Relaxed structures: P6/mmm NdGa2(0001) on P63mc CdSe(10-10)

2 cells of NdGa2(0001) on 1 of CdSe(10-10), with [11-20] along [1-210]; the film is strained by +2.3% and −3.8% in the plane and +1.4% along its normal. The learned potential PET-MAD placed the film on the substrate, for up to three pairs of terminations. DFT then relaxed up to 6 Å on each side of the interface, with the rest of the substrate held and the rest of the film rigid, and the same atoms of each slab alone.

The interface (12 Cd, 12 Ga, 6 Nd and 12 Se atoms), relaxed in r2SCAN+rVV10:
42
Lattice="4.3285 0 0 0 7.0487 0 0 0 48" pbc="T T F"
Se 2.163 4.154 7.272
Cd 2.167 6.536 8.109
Cd 0 3.524 8.62
Se 0.001 0.805 8.74
Se 4.328 4.354 11.174
Cd 0.001 7.003 11.259
Se 2.164 0.87 12.452
Cd 2.164 3.523 12.452
Se 2.164 4.394 14.951
Cd 2.164 7.047 14.951
Se 0 0.87 16.2
Cd 0 3.523 16.2
Se 0 4.394 18.699
Cd 0 7.047 18.699
Se 2.164 0.87 19.949
Cd 2.164 3.523 19.949
Se 2.164 4.394 22.448
Cd 2.164 7.047 22.448
Cd 4.328 3.497 23.66
Se 0.001 0.842 23.759
Se 0.02 4.341 26.139
Cd 0.013 6.98 26.249
Se 2.178 0.84 27.701
Cd 2.186 3.781 27.668
Nd 0.025 2.394 29.734
Nd 2.189 5.966 29.945
Ga 0.026 4.717 31.814
Ga 0.026 0.106 31.86
Ga 2.19 1.242 32.025
Ga 2.19 3.612 32.088
Nd 2.191 5.948 34.118
Nd 0.026 2.414 34.158
Ga 0.026 0.09 36.263
Ga 2.189 1.229 36.263
Ga 2.19 3.614 36.263
Ga 0.025 4.753 36.263
Nd 0.034 2.419 38.508
Nd 2.198 5.944 38.508
Ga 0.029 0.084 40.516
Ga 2.193 1.215 40.522
Ga 2.194 3.608 40.516
Ga 0.029 4.739 40.522

The strained slab of P6/mmm NdGa2(0001) alone (12 Ga and 6 Nd atoms), relaxed in r2SCAN+rVV10:
18
Lattice="4.3285 0 0 0 7.0487 0 0 0 24" pbc="T T F"
Nd 0.024 2.427 6.809
Nd 2.188 5.95 6.809
Ga 0.024 0.097 8.835
Ga 2.188 3.621 8.835
Ga 2.188 1.225 8.864
Ga 0.024 4.749 8.864
Nd 0.024 2.422 11.04
Nd 2.188 5.946 11.04
Ga 0.024 0.092 13.159
Ga 2.187 1.231 13.158
Ga 2.188 3.616 13.159
Ga 0.023 4.755 13.158
Nd 0.032 2.421 15.403
Nd 2.196 5.946 15.403
Ga 0.027 0.086 17.411
Ga 2.191 1.217 17.417
Ga 2.192 3.61 17.411
Ga 0.027 4.741 17.417

The interface (12 Cd, 12 Ga, 6 Nd and 12 Se atoms), relaxed in r2SCAN+rVV10:
42
Lattice="4.3285 0 0 0 7.0487 0 0 0 48" pbc="T T F"
Se 2.163 4.154 7.205
Cd 2.167 6.536 8.042
Cd 0 3.524 8.553
Se 0.001 0.805 8.673
Se 4.328 4.354 11.107
Cd 0.001 7.003 11.193
Se 2.164 0.87 12.385
Cd 2.164 3.523 12.385
Se 2.164 4.394 14.884
Cd 2.164 7.047 14.884
Se 0 0.87 16.134
Cd 0 3.523 16.134
Se 0 4.394 18.633
Cd 0 7.047 18.633
Se 2.164 0.87 19.882
Cd 2.164 3.523 19.882
Se 2.164 4.394 22.381
Cd 2.164 7.047 22.381
Se 4.324 0.877 23.622
Cd 0 3.528 23.626
Se 0.063 4.41 26.116
Cd 4.296 7.035 26.114
Se 2.13 0.994 27.298
Cd 2.229 3.714 27.559
Ga 1.966 0.422 29.708
Ga 4.108 3.923 29.848
Ga 1.956 5.067 29.962
Ga 4.128 1.539 30.186
Nd 1.951 2.72 31.92
Nd 4.131 6.202 31.856
Ga 1.961 0.375 34.04
Ga 4.125 1.514 34.039
Ga 4.125 3.899 34.04
Ga 1.96 5.038 34.039
Nd 1.97 2.706 36.279
Nd 4.134 6.23 36.279
Ga 1.965 0.375 38.617
Ga 4.129 1.508 38.625
Ga 4.129 3.899 38.617
Ga 1.965 5.033 38.625
Nd 1.963 2.706 40.625
Nd 4.127 6.23 40.625

The strained slab of P6/mmm NdGa2(0001) alone (12 Ga and 6 Nd atoms), relaxed in r2SCAN+rVV10:
18
Lattice="4.3285 0 0 0 7.0487 0 0 0 24" pbc="T T F"
Ga 1.958 0.416 6.742
Ga 4.122 1.548 6.742
Ga 4.122 3.94 6.742
Ga 1.958 5.072 6.742
Nd 1.958 2.744 8.634
Nd 4.122 6.268 8.634
Ga 1.956 0.413 10.831
Ga 4.12 1.552 10.83
Ga 4.12 3.937 10.831
Ga 1.956 5.076 10.83
Nd 1.966 2.744 13.07
Nd 4.13 6.268 13.07
Ga 1.96 0.413 15.408
Ga 4.125 1.546 15.416
Ga 4.125 3.937 15.408
Ga 1.961 5.071 15.416
Nd 1.958 2.744 17.416
Nd 4.122 6.268 17.416
